Relaxed structures: ScOBr on arsenene

In the stack, the two sheets are strained by up to about 3% to share a cell.

The stack (As16Br12O12Sc12), relaxed in r2SCAN+rVV10:
52
Lattice="7.1149 0 0 -3.5574 12.0996 0 0 0 24.8208" pbc="T T F"
As 1.779 3.019 7.001
As 5.337 3.019 7.001
As -0.002 6.049 6.985
As 3.555 6.049 6.985
As -1.777 9.067 6.992
As 1.781 9.067 6.992
As -0.002 12.097 7.001
As 3.555 12.097 7.001
As 0.001 2.023 8.393
As 3.559 2.023 8.393
As 1.775 5.053 8.374
As 5.333 5.053 8.374
As 0.003 8.069 8.381
As 3.56 8.069 8.381
As -1.781 11.088 8.382
As 1.776 11.088 8.382
Br 2.091 0.177 12.031
Br 5.648 0.177 12.031
Br 2.093 4.194 12.035
Br 5.65 4.194 12.035
Br -1.474 8.238 12.025
Br 2.083 8.238 12.025
Sc 0.31 0.171 14.011
Sc 3.868 0.171 14.011
Sc 0.312 4.202 14.012
Sc 3.869 4.202 14.012
Sc 0.309 8.237 14.009
Sc 3.866 8.237 14.009
O 0.31 2.186 14.625
O 3.868 2.186 14.625
O 0.31 6.22 14.623
O 3.868 6.22 14.623
O 0.31 10.254 14.624
O 3.868 10.254 14.624
O 2.089 0.17 15.206
O 5.647 0.17 15.206
O 2.089 4.203 15.207
O 5.647 4.203 15.207
O -1.469 8.237 15.203
O 2.088 8.237 15.203
Sc 2.088 2.186 15.82
Sc 5.645 2.186 15.82
Sc -1.469 6.22 15.82
Sc 2.089 6.22 15.82
Sc -1.467 10.254 15.82
Sc 2.09 10.254 15.82
Br 0.309 2.186 17.798
Br 3.866 2.186 17.798
Br 0.311 6.219 17.798
Br 3.868 6.219 17.798
Br 0.311 10.254 17.797
Br 3.868 10.254 17.797
